Relaxed structures: Pnnm In4Te3(010) on Fm-3m PbSe(100)

1 cell of In4Te3(010) on 3 of PbSe(100), with [001] along [011]; the film is strained by +1.6% and −2.4% in the plane and +1.0% along its normal. The learned potential PET-MAD placed the film on the substrate, for up to three pairs of terminations. DFT then relaxed up to 6 Å on each side of the interface, with the rest of the substrate held and the rest of the film rigid, and the same atoms of each slab alone.

The strained slab of Pnnm In4Te3(010) alone (24 In and 18 Te atoms), relaxed in r2SCAN+rVV10:
42
Lattice="4.3452 0 0 0 13.0356 0 0 0 40.32" pbc="T T F"
Te 4.286 4.58 7.066
In 4.286 1.508 7.409
In 2.114 4.626 8.864
Te 2.114 1.84 9.816
In 2.115 6.074 11.246
Te 2.116 11.073 11.568
In 4.287 1.835 11.804
Te 4.287 4.596 12.598
In 2.113 8.497 12.737
In 4.289 12.327 13.051
Te 4.286 8.309 14.636
Te 2.115 1.837 14.96
In 2.117 5.004 15.037
In 4.288 11.084 15.555
In 4.288 1.748 16.793
In 2.116 7.827 17.294
Te 2.115 10.999 17.384
Te 4.286 4.522 17.716
In 4.29 0.207 19.123
In 2.113 4.391 19.622
Te 4.288 8.193 19.756
Te 2.117 1.679 20.564
In 4.292 10.905 20.701
In 2.114 6.737 21.198
Te 2.12 11.036 22.604
Te 4.291 4.481 22.94
In 4.288 1.313 23.024
In 2.118 8.263 23.534
In 2.118 4.564 24.768
In 4.29 11.523 25.274
Te 4.291 8.352 25.365
Te 2.12 1.795 25.694
In 2.123 5.845 27.241
In 4.29 2.002 27.601
Te 2.118 11.158 27.698
In 2.12 8.384 28.475
Te 4.297 4.61 28.735
In 4.291 12.601 29.067
Te 4.292 8.392 30.474
In 4.289 11.176 31.464
In 2.116 7.987 32.857
Te 2.116 11.096 33.266
